Relaxed point defects in MgSiO3 (Pbcn)

Each is one defect in a periodic cell, named by the atoms that it adds and removes. Nearby atoms may have rearranged, and its site needn't be the most stable one. Unless it was free, the lattice is the bulk crystal's, which may come from another functional.

One interstitial Cu atom (CuMg16O48Si16, charge +2, atomic moments summing to 1 μB), loosely relaxed in r2SCAN:
81
Lattice="0 -8.7259 -5.3179 0 8.7259 -5.3179 9.2639 0 -5.3179" pbc="T T T"
Mg 9.2 0.86 -14.643
O 8.216 -0.843 -13.705
Si 6.618 -0.917 -13.63
O 7.898 2.203 -13.647
O 6.103 -0.018 -12.308
O 7.843 -4.561 -12.176
O 7.925 4.258 -12.187
Mg 9.256 -6.398 -11.972
Mg 9.26 2.344 -12.018
O 3.277 -0.285 -11.767
O 5.792 2.224 -11.142
O 5.694 -3.569 -11.043
Si 7.307 -3.516 -11.019
O 8.023 -2.094 -11.044
Si 6.621 0.864 -10.989
O 8.234 0.908 -11.028
Si 7.329 5.237 -10.986
O 8.078 6.641 -10.982
Si 2.685 -0.798 -10.279
O 3.43 -2.206 -10.227
O 1.071 -0.774 -10.24
O 3.512 3.504 -10.219
O 6.025 0.288 -9.558
O 7.896 -4.06 -9.54
O 7.86 4.643 -9.527
Mg 4.641 -3.522 -9.29
Mg 9.175 -2.256 -9.306
Mg 4.621 2.048 -9.325
Mg 4.619 5.183 -9.299
O 3.227 0.243 -9.115
O 5.76 -2.13 -8.379
Si 6.534 -0.739 -8.351
O 8.149 -0.747 -8.389
O 8.224 2.258 -8.404
O 5.746 3.493 -8.405
Si 7.366 3.6 -8.354
O 5.737 -5.037 -8.321
Si 7.347 -4.995 -8.318
Mg 5.631 -7.033 -8.23
O 5.774 6.474 -8.217
O 3.693 -6.68 -7.68
Si 1.868 5.172 -7.659
Si 1.906 -3.54 -7.611
O 3.52 -3.546 -7.574
O 1.15 -2.147 -7.574
Si 2.676 0.801 -7.647
O 1.058 0.879 -7.583
O 3.507 2.161 -7.556
O 3.483 5.157 -7.576
O 5.945 -0.15 -6.905
Mg 4.619 -2.055 -6.684
Mg -0.001 -0.814 -6.65
Mg 9.243 -0.806 -6.655
Mg 4.667 3.556 -6.673
Mg 4.565 -5.082 -6.627
Mg 4.526 6.576 -6.613
O 1.396 -4.609 -6.465
O 1.283 4.151 -6.464
O 3.17 -0.238 -6.443
O 5.713 -3.502 -5.728
O 8.058 0.931 -5.741
Si 6.455 0.763 -5.644
O 5.485 2.058 -5.453
Si 1.892 -5.165 -4.967
O 3.45 -2.262 -4.992
Si 2.638 -0.906 -5.006
Si 1.871 3.719 -4.993
O 3.493 3.728 -4.996
O 1.068 -6.526 -4.929
O 1.037 -0.835 -4.902
O 1.429 2.161 -4.903
Cu 3.583 1.836 -4.804
O 6.048 0.052 -4.2
Mg 0.051 0.857 -3.972
Mg 0.029 6.461 -4
O 1.354 -4.145 -3.796
O 3.208 0.116 -3.816
O 1.323 4.649 -3.782
O 1.095 -2.165 -2.307
Si 2.752 0.739 -2.307
O 1.147 0.855 -2.229

One interstitial Cu atom (CuMg32O96Si32, charge +1), relaxed in r2SCAN:
161
Lattice="9.2639 -8.7259 0 -9.2639 -8.7259 0 0 -8.7259 -10.6358" pbc="T T T"
O 1.134 -23.998 -10.259
Si 1.916 -22.611 -10.283
O -5.779 -19.653 -10.277
O 3.48 -19.633 -10.263
Si -6.553 -18.263 -10.299
Si 2.701 -18.244 -10.283
O 1.148 -15.275 -10.272
Si 1.931 -13.888 -10.287
O 1.086 -18.26 -10.216
O -5.733 -13.91 -10.214
O 3.545 -13.903 -10.217
O 1.096 -9.547 -10.223
O -1.392 -21.562 -9.506
O -3.23 -17.223 -9.523
O 6.031 -17.234 -9.513
O -1.4 -12.842 -9.484
Mg -0.008 -19.722 -9.305
Mg -0.005 -16.6 -9.315
Mg -4.624 -15.378 -9.314
Mg 4.636 -15.371 -9.305
Mg -4.657 -12.268 -9.314
Mg 4.636 -12.244 -9.309
Mg 0.013 -11.018 -9.309
Mg -0.004 -7.898 -9.321
O 1.383 -21.6 -9.093
O -5.986 -17.26 -9.116
O 3.241 -17.229 -9.099
O 1.392 -12.878 -9.1
O -1.092 -18.255 -8.393
O -1.132 -15.258 -8.351
O -3.544 -13.913 -8.391
O 5.75 -13.918 -8.363
O -3.496 -10.947 -8.381
Si -2.712 -9.566 -8.363
O -1.097 -9.548 -8.391
O -3.498 -19.621 -8.337
Si -2.707 -18.234 -8.328
O 8.208 -15.195 -8.294
Si -1.929 -13.88 -8.314
Si 7.361 -13.839 -8.309
Si 1.914 -21.017 -7.629
O 1.116 -19.641 -7.588
Si -6.515 -16.701 -7.65
Si 2.709 -16.651 -7.63
O 1.094 -16.62 -7.566
O -5.778 -15.291 -7.614
O 3.502 -15.268 -7.61
O -5.736 -12.279 -7.561
Si 1.925 -12.305 -7.631
O 3.541 -12.276 -7.567
O 1.142 -10.918 -7.612
O 1.131 -7.989 -7.604
O -3.242 -17.648 -6.864
O -3.272 -9.027 -6.878
O -1.395 -13.309 -6.843
O 7.841 -13.175 -6.834
Mg 0.256 -6.457 -6.784
Mg 0.014 -18.239 -6.657
Mg -4.636 -13.936 -6.651
Mg 4.598 -13.91 -6.662
Mg -4.642 -10.824 -6.663
Mg 4.593 -10.772 -6.661
Mg 0.009 -9.601 -6.663
Mg 0.002 -15.147 -6.647
O -7.872 -13.341 -6.454
O 3.241 -17.663 -6.44
O 1.399 -13.311 -6.437
O 3.256 -8.97 -6.439
O -1.177 -19.503 -5.667
Si -2.706 -16.642 -5.671
O -1.092 -16.605 -5.734
O 5.742 -15.351 -5.71
O -3.501 -15.261 -5.685
O -3.546 -12.27 -5.735
Si -1.931 -12.291 -5.662
O 5.686 -12.225 -5.718
Si 7.288 -12.135 -5.655
O -1.151 -10.898 -5.683
Si -2.756 -8.061 -5.682
O -1.125 -7.93 -5.745
Cu -1.661 -5.911 -5.225
Si 2.713 -18.237 -4.969
Si -7.336 -13.889 -4.962
Si 1.925 -13.883 -4.963
Si 2.7 -9.524 -4.963
O 1.15 -6.564 -4.973
O 1.098 -18.251 -4.902
O 1.143 -15.269 -4.945
O -5.726 -13.908 -4.904
O 3.546 -13.908 -4.9
O -5.769 -10.9 -4.949
O 3.464 -10.918 -4.946
O 1.082 -9.537 -4.911
O -3.242 -17.223 -4.201
O -1.394 -12.856 -4.189
O -3.259 -8.566 -4.2
O 7.836 -12.721 -4.147
Mg 0.006 -19.68 -3.981
Mg -0.006 -16.594 -3.986
Mg -4.621 -15.373 -3.984
Mg 4.594 -15.381 -3.968
Mg -4.634 -12.252 -3.99
Mg 4.597 -12.228 -3.976
Mg -0.006 -11.021 -3.985
Mg 0.033 -7.921 -3.989
O 3.244 -17.217 -3.782
O -7.889 -12.886 -3.782
O 1.396 -12.867 -3.776
O 3.23 -8.507 -3.781
O -1.1 -18.251 -3.06
O -3.54 -13.901 -3.07
O 5.716 -13.887 -3.065
O -1.09 -9.524 -3.076
O -1.103 -6.423 -3.105
O -1.136 -15.258 -3.02
Si -1.925 -13.875 -3.002
O -3.479 -10.937 -3.008
O 5.758 -10.894 -3.026
Si -2.704 -9.549 -2.991
Si 6.548 -9.508 -3.007
Si -1.944 -5.055 -2.941
Si 2.701 -16.658 -2.305
O 3.487 -15.269 -2.279
Si -7.346 -12.296 -2.314
O -5.732 -12.273 -2.253
Si 1.914 -12.288 -2.301
O -8.137 -10.913 -2.291
O 1.127 -10.902 -2.291
O 1.09 -7.893 -2.253
Si 2.709 -7.926 -2.308
O 3.496 -6.542 -2.292
O 1.088 -16.633 -2.239
O 3.53 -12.265 -2.234
O -1.395 -13.298 -1.53
O -3.239 -8.938 -1.543
O 6.014 -8.934 -1.537
O -1.392 -4.559 -1.482
Mg -0.004 -18.282 -1.327
Mg -0.003 -15.158 -1.327
Mg -4.631 -13.926 -1.329
Mg 4.609 -13.918 -1.318
Mg -4.64 -10.815 -1.33
Mg 4.62 -10.789 -1.322
Mg 0.001 -9.555 -1.325
Mg 0.027 -6.415 -1.333
O 1.385 -13.307 -1.117
O -6.025 -8.96 -1.133
O 3.23 -8.944 -1.121
O 1.391 -4.586 -1.123
O -1.097 -16.624 -0.406
O -3.541 -12.269 -0.409
Si -1.926 -12.276 -0.352
O 5.711 -12.263 -0.411
O -1.146 -10.887 -0.373
Si -2.709 -7.917 -0.358
O -1.094 -7.876 -0.448
Si 6.551 -7.923 -0.352
O -3.501 -6.535 -0.385
O 5.769 -6.537 -0.359
Si -1.943 -3.534 -0.303
O -1.154 -2.153 -0.349

One interstitial Co atom (CoMg16O48Si16, charge +3, atomic moments summing to 3.9 μB), loosely relaxed in r2SCAN:
81
Lattice="0 -8.7259 -5.3179 0 8.7259 -5.3179 9.2639 0 -5.3179" pbc="T T T"
O 8.141 -0.776 -13.724
Si 6.523 -0.821 -13.63
O 6.005 -0.206 -12.187
O 7.869 4.006 -12.158
O 7.815 -4.554 -12.053
Mg 4.545 -2.064 -11.969
O 3.281 -0.273 -11.732
O 8.141 0.915 -11.085
O 8.114 6.494 -11.065
O 5.655 -3.488 -11.045
Si 7.246 -3.401 -10.966
O 8.109 -2.087 -10.99
Si 6.516 0.814 -11.002
O 5.675 2.164 -11.024
Si 7.34 5.103 -10.972
Co 8.13 -6.073 -10.733
Si 2.686 -0.814 -10.256
O 3.401 -2.232 -10.216
O 1.068 -0.791 -10.245
O 3.426 3.469 -10.177
O 7.785 -4.113 -9.536
O 6.033 0.221 -9.519
O 7.917 4.591 -9.479
Mg 4.6 -3.514 -9.29
Mg 0.087 0.717 -9.301
Mg 9.208 0.752 -9.308
Mg 4.615 2.044 -9.287
Mg 4.624 5.183 -9.283
Mg 9.194 6.481 -9.344
O 3.185 0.256 -9.103
O 8.031 -6.463 -8.764
O 5.642 -5.211 -8.35
O 5.826 -2.24 -8.367
Si 6.553 -0.827 -8.362
O 8.165 -0.809 -8.393
O 5.781 3.49 -8.369
Si 7.236 -5.105 -8.312
Si 7.384 3.576 -8.29
O 5.781 6.498 -8.309
O 8.335 2.289 -8.21
O 1.156 -2.064 -7.732
O 3.228 -6.523 -7.586
Si 1.985 -3.406 -7.594
Si 2.719 0.813 -7.598
O 1.088 0.951 -7.567
Si 1.91 5.14 -7.555
O 3.582 -3.489 -7.535
O 3.574 2.151 -7.534
O 3.524 5.132 -7.547
O 5.959 -0.26 -6.886
Mg 0 -0.783 -6.659
Mg 4.533 -5.212 -6.605
Mg 4.696 -2.095 -6.618
Mg 4.652 3.544 -6.644
Mg 0.067 2.368 -6.525
O 1.406 -4.325 -6.353
O 3.212 -0.235 -6.435
O 1.382 4.159 -6.318
O 5.73 -3.614 -5.708
Si 6.486 0.652 -5.66
O 8.116 0.712 -5.666
O 6.034 2.22 -5.65
O 0.83 -6.359 -5.186
Si 2.716 -0.825 -4.966
Si 1.832 -5.07 -4.938
O 3.485 -2.221 -4.95
O 1.096 -0.818 -4.914
Si 1.982 3.542 -4.898
O 3.593 3.504 -4.889
O 1.166 2.167 -4.808
O 5.921 0.16 -4.205
Mg 0.04 -2.257 -3.965
Mg 4.581 2.029 -3.934
O 3.301 0.176 -3.77
O 1.286 -4.225 -3.655
O 1.447 4.39 -3.568
O 1.165 -2.182 -2.269
O 1.104 0.68 -2.292
Si 2.71 0.664 -2.307
Mg 0.968 2.675 -2.255
Mg 0.01 -0.838 -1.355

One interstitial Co atom (CoMg16O48Si16, charge +1, atomic moments summing to 2 μB), relaxed in r2SCAN:
81
Lattice="0 -8.7259 -5.3179 0 8.7259 -5.3179 9.2639 0 -5.3179" pbc="T T T"
O 8.17 -0.8 -13.718
O 8.151 2.268 -13.714
Si 6.552 -0.803 -13.643
O 6.021 -0.189 -12.196
O 7.827 -4.518 -12.132
O 7.867 4.137 -12.098
Mg 4.579 -2.063 -11.976
O 3.26 -0.269 -11.768
O 8.173 0.857 -11.082
O 5.679 -3.504 -11.041
Si 7.281 -3.452 -10.972
O 8.1 -2.101 -10.997
Si 6.556 0.816 -11.004
O 5.762 2.195 -11.01
O 8.105 6.573 -11.006
Si 7.32 5.19 -10.942
Co 7.85 -5.911 -10.426
O 3.453 -2.208 -10.255
Si 2.702 -0.809 -10.286
O 1.085 -0.815 -10.23
O 3.529 3.53 -10.204
O 6.036 0.228 -9.532
O 7.869 4.654 -9.463
O 7.816 -4.017 -9.446
Mg 4.595 -3.519 -9.3
Mg 0.049 0.773 -9.302
Mg 9.261 0.824 -9.34
Mg 4.647 2.065 -9.303
Mg 4.623 5.2 -9.302
Mg 9.255 6.433 -9.307
O 3.234 0.223 -9.115
O 5.763 -2.188 -8.363
Si 6.552 -0.805 -8.357
O 8.168 -0.807 -8.398
O 5.744 3.528 -8.381
O 5.695 -5.163 -8.349
O 8.21 2.25 -8.344
Si 7.354 3.596 -8.308
O 5.762 6.54 -8.33
Si 7.297 -5.084 -8.239
O 3.477 -6.574 -7.6
Si 1.921 -3.566 -7.635
O 3.532 -3.549 -7.555
O 1.115 -2.193 -7.608
O 1.103 0.83 -7.568
Si 2.722 0.785 -7.63
O 3.528 2.157 -7.592
Si 1.915 5.134 -7.63
O 3.53 5.16 -7.569
O 5.999 -0.229 -6.887
Mg 0.259 -6.454 -6.832
Mg 4.62 -2.085 -6.656
Mg 0.009 -0.814 -6.659
Mg 4.624 3.535 -6.655
Mg 4.595 -5.205 -6.628
Mg 0.04 2.315 -6.642
O 1.399 -4.61 -6.459
O 3.243 -0.251 -6.458
O 1.394 4.113 -6.442
O 8.169 0.813 -5.753
O 5.712 -3.535 -5.718
Si 6.54 0.729 -5.69
O 5.841 2.19 -5.681
O 1.105 -6.543 -4.97
Si 1.919 -5.161 -4.965
O 3.473 -2.211 -4.957
Si 2.711 -0.814 -4.983
Si 1.94 3.55 -4.965
O 1.096 -0.811 -4.913
O 1.166 2.16 -4.94
O 3.557 3.529 -4.902
O 6.016 0.193 -4.218
Mg 0.013 -2.261 -3.99
Mg 4.629 2.072 -3.971
O 1.363 -4.167 -3.781
O 3.286 0.193 -3.805
O 1.399 4.563 -3.781
O 1.132 -2.207 -2.294
O 1.133 0.722 -2.294
Si 2.749 0.735 -2.334
Mg 0.015 -0.867 -1.351

One interstitial Co atom (CoMg16O48Si16, charge -1), loosely relaxed in r2SCAN:
81
Lattice="0 -8.7259 -5.3179 0 8.7259 -5.3179 9.2639 0 -5.3179" pbc="T T T"
Mg 9.228 -2.32 -14.407
O 8.174 -0.784 -13.612
Si 6.557 -0.726 -13.619
O 8.199 2.212 -13.459
O 6.053 -0.264 -12.089
Mg 4.636 -2.027 -11.993
Mg 9.166 -6.609 -11.788
O 3.253 -0.197 -11.669
Si 7.463 -3.562 -11.4
O 5.806 -3.481 -11.192
Si 7.368 5.063 -11.18
O 8.208 -2.19 -11.013
O 5.708 2.129 -11.034
Si 6.563 0.791 -10.929
O 8.181 0.822 -10.942
Co 6.864 -5.601 -10.75
O 8.191 6.366 -10.771
O 3.563 -2.199 -10.272
Si 2.738 -0.838 -10.211
O 3.536 3.561 -10.225
O 1.14 -0.92 -10.108
O 7.852 3.871 -10.144
O 7.998 -4.318 -9.843
O 6.06 0.29 -9.42
Mg 4.709 -3.514 -9.325
Mg 9.236 -2.334 -9.288
Mg 4.63 2.083 -9.315
Mg 4.657 5.223 -9.341
Mg 0.011 0.815 -9.191
O 3.267 0.159 -9.007
Si 7.401 3.583 -8.576
Si 7.365 -5.193 -8.536
O 5.766 3.563 -8.463
O 5.713 -5.181 -8.405
O 5.685 6.67 -8.424
O 5.733 -2.117 -8.338
O 8.188 -0.86 -8.335
Si 6.576 -0.767 -8.252
O 8.183 2.24 -8.189
O 3.429 2.234 -7.675
O 7.932 4.931 -7.73
O 3.456 -6.54 -7.589
Si 1.941 -3.561 -7.562
O 3.556 -3.569 -7.551
Si 2.715 0.812 -7.577
Si 1.912 5.126 -7.599
O 3.531 5.18 -7.569
O 1.23 -2.139 -7.499
O 1.105 0.812 -7.467
O 7.861 -4.138 -7.335
O 6.12 -0.221 -6.762
Mg 4.634 -5.201 -6.659
Mg 4.55 3.579 -6.726
Mg 4.647 -2.069 -6.639
Mg 0.037 -0.802 -6.57
Mg 0.01 2.305 -6.49
O 1.367 -4.577 -6.39
O 1.377 4.123 -6.392
O 3.274 -0.129 -6.346
O 5.745 -3.554 -5.78
O 5.448 2.032 -5.809
O 8.298 0.482 -5.614
Si 6.702 0.897 -5.621
O 3.485 -2.188 -4.975
O 1.176 -6.591 -4.882
Si 1.917 -5.18 -4.94
Si 2.722 -0.789 -4.919
Si 1.924 3.599 -4.897
O 3.539 3.609 -4.884
O 1.111 -0.806 -4.83
O 1.197 2.18 -4.838
O 6.086 0.387 -4.104
Mg 4.571 2.044 -3.965
Mg 0.016 0.833 -3.878
O 1.385 -4.175 -3.743
O 3.263 0.164 -3.685
O 1.367 4.623 -3.726
O 1.145 -2.21 -2.259
O 1.093 0.769 -2.166
Si 2.697 0.782 -2.238
Mg 0.007 -1 -1.204

One interstitial Co atom (CoMg16O48Si16, charge -3), loosely relaxed in r2SCAN:
81
Lattice="0 -8.7259 -5.3179 0 8.7259 -5.3179 9.2639 0 -5.3179" pbc="T T T"
O 8.266 2.174 -13.759
O 8.161 -0.804 -13.642
Si 6.548 -0.719 -13.624
O 7.819 4.024 -12.37
O 6.041 -0.291 -12.073
Mg 4.76 -2.126 -11.958
Mg 9.116 2.402 -11.969
Mg 9.028 -6.575 -11.714
O 3.227 -0.152 -11.658
Si 7.607 -3.65 -11.146
O 5.845 -3.584 -11.108
Si 7.356 4.931 -11.122
Co 6.714 -5.614 -11.028
O 8.229 -2.133 -11.029
O 8.144 0.869 -10.995
O 5.67 2.12 -11.041
Si 6.535 0.795 -10.931
O 8.209 6.275 -10.89
O 3.61 -2.189 -10.301
Si 2.737 -0.857 -10.231
O 3.579 3.579 -10.24
O 1.139 -0.974 -10.139
O 7.773 3.971 -9.889
O 6.038 0.324 -9.41
O 7.933 -3.736 -9.314
Mg 4.763 -3.524 -9.32
Mg 9.167 -2.197 -9.282
Mg 0.052 0.732 -9.267
Mg 4.653 2.121 -9.296
Mg 4.663 5.221 -9.335
Mg 9.252 0.927 -9.221
Mg 9.089 6.269 -9.052
O 3.243 0.115 -8.997
Si 7.378 -5.212 -8.769
O 5.705 -5.194 -8.461
O 5.679 6.674 -8.435
O 5.704 -2.066 -8.328
O 8.164 -0.76 -8.323
O 5.71 3.569 -8.35
Si 7.378 3.635 -8.307
Si 6.553 -0.723 -8.221
O 8.189 2.24 -8.181
O 3.342 2.246 -7.736
O 7.959 5.05 -7.659
O 3.432 -6.509 -7.573
Si 1.95 -3.526 -7.56
O 3.566 -3.533 -7.565
Si 2.671 0.806 -7.599
Si 1.912 5.164 -7.63
O 3.533 5.206 -7.564
O 1.243 -2.104 -7.526
O 1.066 0.806 -7.501
Mg 4.678 -5.181 -6.694
O 6.084 -0.213 -6.734
Mg 4.428 3.538 -6.693
Mg 4.667 -2.039 -6.619
Mg 0.026 -0.788 -6.605
Mg 9.241 -1.006 -6.53
O 1.418 -4.509 -6.358
O 3.238 -0.11 -6.356
O 1.368 4.248 -6.377
O 5.73 -3.556 -5.784
O 5.213 1.941 -5.77
O 8.26 0.435 -5.6
Si 6.665 0.977 -5.609
O 1.251 -6.63 -4.959
Si 1.958 -5.199 -4.953
O 3.478 -2.146 -4.958
Si 2.705 -0.747 -4.917
O 1.107 2.24 -4.942
Si 1.86 3.642 -4.912
O 3.468 3.64 -4.866
O 1.095 -0.739 -4.845
O 6.068 0.405 -4.072
Mg 4.544 2.064 -3.947
O 1.437 -4.263 -3.714
O 3.234 0.208 -3.681
O 1.336 4.624 -3.694
O 1.151 -2.166 -2.344
O 1.064 0.801 -2.181
Si 2.663 0.817 -2.223

One interstitial Co atom (CoMg16O48Si16, charge -2, atomic moments summing to 1.1 μB), loosely relaxed in r2SCAN:
81
Lattice="0 -8.7259 -5.3179 0 8.7259 -5.3179 9.2639 0 -5.3179" pbc="T T T"
Mg 9.184 -2.37 -14.383
O 8.183 -0.78 -13.629
Si 6.568 -0.725 -13.627
O 8.212 2.18 -13.621
O 7.901 4.273 -12.428
O 6.06 -0.291 -12.083
Mg 4.711 -2.075 -11.983
Mg 9.189 2.395 -11.869
Mg 9.096 -6.603 -11.774
O 3.25 -0.186 -11.665
Si 7.585 -3.621 -11.389
O 5.858 -3.548 -11.194
O 8.267 -2.183 -11.077
O 5.696 2.115 -11.055
Si 7.365 4.99 -11.085
O 8.173 0.849 -10.98
Co 6.799 -5.585 -10.942
Si 6.56 0.787 -10.939
O 8.197 6.321 -10.795
O 3.617 -2.192 -10.282
Si 2.75 -0.856 -10.22
O 3.564 3.56 -10.237
O 1.151 -0.964 -10.13
O 7.815 3.854 -10.015
O 7.902 -3.989 -9.546
O 6.054 0.295 -9.428
Mg 4.773 -3.521 -9.34
Mg 9.172 -2.322 -9.308
Mg 4.651 2.095 -9.313
Mg 4.661 5.218 -9.332
Mg 0.036 0.783 -9.237
O 3.257 0.138 -9.004
Si 7.389 -5.175 -8.532
O 5.732 -5.211 -8.435
O 5.744 3.558 -8.416
Si 7.402 3.593 -8.424
O 5.68 6.682 -8.443
O 5.741 -2.105 -8.319
O 8.18 -0.837 -8.344
Si 6.572 -0.747 -8.243
O 8.192 2.205 -8.204
O 7.949 5.057 -7.812
O 3.404 2.237 -7.706
O 3.438 -6.534 -7.58
O 3.59 -3.561 -7.566
Si 1.974 -3.534 -7.568
Si 2.699 0.812 -7.587
Si 1.91 5.13 -7.617
O 3.531 5.196 -7.569
O 1.277 -2.104 -7.528
O 1.091 0.831 -7.489
O 6.106 -0.195 -6.766
Mg 4.651 -5.198 -6.677
Mg 4.502 3.558 -6.716
Mg 4.667 -2.064 -6.627
Mg 0.056 -0.78 -6.598
Mg 9.258 -1.016 -6.53
O 1.416 -4.52 -6.374
O 1.388 4.165 -6.382
O 3.256 -0.117 -6.348
O 5.742 -3.567 -5.769
O 5.319 1.983 -5.749
O 8.283 0.446 -5.61
Si 6.691 0.939 -5.616
Si 1.944 -5.195 -4.957
O 3.485 -2.176 -4.976
O 1.214 -6.614 -4.943
Si 2.714 -0.777 -4.92
O 1.173 2.201 -4.881
Si 1.913 3.612 -4.898
O 3.525 3.628 -4.87
O 1.104 -0.785 -4.837
O 6.09 0.399 -4.086
Mg 0.017 0.859 -3.901
Mg 4.549 2.031 -3.943
O 1.413 -4.245 -3.727
O 3.253 0.17 -3.679
O 1.374 4.624 -3.71
O 1.116 -2.221 -2.31
O 1.08 0.763 -2.175
Si 2.681 0.785 -2.229

One interstitial Co atom (CoMg16O48Si16, atomic moments summing to 1.1 μB), loosely relaxed in r2SCAN:
81
Lattice="0 -8.7259 -5.3179 0 8.7259 -5.3179 9.2639 0 -5.3179" pbc="T T T"
O 8.166 -0.81 -13.729
Si 6.549 -0.807 -13.637
O 6.025 -0.247 -12.162
O 7.827 -4.652 -12.126
Mg 4.651 -2.102 -11.952
Mg 9.244 -0.896 -11.973
Mg 9.259 2.328 -11.993
O 7.837 3.938 -12.005
O 3.256 -0.241 -11.763
O 8.156 0.831 -11.119
O 8.167 6.474 -11.06
O 5.734 -3.505 -10.986
O 8.217 -2.307 -11.022
Si 6.541 0.806 -11
O 5.723 2.166 -11.035
Si 7.345 5.112 -10.946
Si 7.357 -3.645 -10.729
Co 7.759 -5.815 -10.466
O 3.439 -2.221 -10.291
Si 2.697 -0.817 -10.3
O 1.08 -0.83 -10.246
O 3.553 3.555 -10.225
O 6.028 0.272 -9.512
Mg 9.26 0.833 -9.366
O 7.857 4.658 -9.427
Mg 4.606 -3.505 -9.301
Mg 9.252 -2.217 -9.281
Mg 0.068 0.8 -9.342
Mg 4.629 2.063 -9.318
Mg 4.629 5.195 -9.32
Mg 9.252 6.415 -9.322
O 3.221 0.199 -9.11
O 7.753 -3.505 -8.948
O 8.208 -6.328 -8.583
O 5.604 -2.068 -8.364
O 8.14 -0.756 -8.394
O 8.184 2.204 -8.401
O 5.731 3.514 -8.405
O 5.737 6.557 -8.374
O 5.712 -5.139 -8.347
Si 7.332 -4.958 -8.301
Si 6.521 -0.774 -8.334
Si 7.345 3.56 -8.303
O 3.492 -6.567 -7.623
Si 1.917 -3.582 -7.641
O 3.526 -3.571 -7.557
O 1.145 -2.19 -7.646
O 1.08 0.84 -7.588
Si 2.701 0.787 -7.639
O 3.511 2.159 -7.608
Si 1.936 5.144 -7.65
O 3.553 5.154 -7.576
O 6.01 -0.231 -6.839
Mg 4.592 -2.084 -6.653
Mg 4.645 3.543 -6.659
Mg 4.617 -5.199 -6.649
O 1.393 -4.608 -6.455
O 3.22 -0.24 -6.458
O 1.398 4.158 -6.442
O 5.732 -3.533 -5.737
Si 6.56 0.743 -5.666
O 8.188 0.776 -5.749
O 5.812 2.173 -5.711
O 1.22 -6.608 -5.019
Si 1.94 -5.181 -4.981
O 3.453 -2.209 -4.965
Si 2.696 -0.807 -4.982
O 1.152 2.165 -4.991
Si 1.937 3.551 -4.986
O 1.082 -0.79 -4.92
O 3.553 3.524 -4.917
O 6.036 0.252 -4.17
Mg 4.666 2.107 -3.968
O 1.383 -4.217 -3.772
O 3.278 0.185 -3.802
O 1.393 4.536 -3.781
O 1.186 -2.175 -2.333
O 1.127 0.749 -2.312
Si 2.744 0.751 -2.336
Mg 0.197 2.267 -1.494
Mg 0.009 -0.877 -1.364

One interstitial Co atom (CoMg16O48Si16, charge +2, atomic moments summing to 2.9 μB), relaxed in r2SCAN:
81
Lattice="0 -8.7259 -5.3179 0 8.7259 -5.3179 9.2639 0 -5.3179" pbc="T T T"
O 8.132 2.265 -13.811
O 8.156 -0.799 -13.713
Si 6.537 -0.826 -13.633
O 6.008 -0.2 -12.195
O 7.865 -4.567 -12.098
O 7.872 4.108 -12.109
Mg 4.57 -2.078 -11.968
O 3.268 -0.3 -11.764
O 5.681 -3.522 -11.055
O 8.163 0.859 -11.096
Si 7.278 -3.454 -10.987
O 8.12 -2.123 -10.979
Si 6.544 0.802 -11.004
O 5.738 2.176 -11
O 8.088 6.556 -11.021
Si 7.319 5.165 -10.94
Co 8.028 -6.048 -10.517
Si 2.703 -0.823 -10.277
O 3.445 -2.226 -10.227
O 1.086 -0.811 -10.236
O 3.465 3.469 -10.172
O 7.781 -4.153 -9.524
O 6.037 0.198 -9.534
O 7.885 4.644 -9.457
Mg 4.615 -3.536 -9.298
Mg 0.086 0.726 -9.302
Mg 9.248 0.781 -9.345
Mg 4.642 2.037 -9.286
Mg 4.623 5.178 -9.279
Mg 9.224 6.451 -9.325
O 3.219 0.243 -9.126
O 5.823 -2.239 -8.359
Si 6.564 -0.83 -8.363
O 8.178 -0.81 -8.395
O 5.761 3.505 -8.366
O 5.679 -5.208 -8.338
O 8.262 2.256 -8.334
Si 7.368 3.579 -8.307
O 5.779 6.501 -8.307
Si 7.271 -5.103 -8.232
O 1.149 -2.134 -7.688
O 3.399 -6.575 -7.585
Si 1.967 -3.494 -7.64
O 3.57 -3.53 -7.558
Si 2.737 0.772 -7.615
O 1.115 0.863 -7.578
Si 1.911 5.141 -7.575
O 3.576 2.121 -7.545
O 3.526 5.14 -7.549
Mg 0.585 -6.202 -7.158
O 5.971 -0.249 -6.9
Mg 0.011 -0.816 -6.661
Mg 4.566 -5.227 -6.606
Mg 4.655 -2.102 -6.64
Mg 0.05 2.317 -6.627
Mg 4.645 3.519 -6.639
O 3.238 -0.287 -6.46
O 1.425 -4.45 -6.405
O 1.391 4.121 -6.383
O 5.71 -3.581 -5.702
Si 6.507 0.66 -5.671
O 8.131 0.73 -5.679
O 5.962 2.197 -5.634
O 0.9 -6.411 -5.092
Si 2.718 -0.842 -4.979
Si 1.866 -5.104 -4.94
O 3.476 -2.241 -4.946
O 1.102 -0.833 -4.918
O 1.176 2.127 -4.922
Si 1.96 3.514 -4.934
O 3.578 3.499 -4.892
O 5.951 0.145 -4.213
Mg 0.043 -2.262 -3.967
Mg 4.613 2.038 -3.945
O 3.29 0.172 -3.8
O 1.321 -4.168 -3.716
O 1.415 4.45 -3.683
O 1.145 -2.191 -2.255
O 1.128 0.709 -2.294
Si 2.743 0.691 -2.329
Mg 0.005 -0.836 -1.342
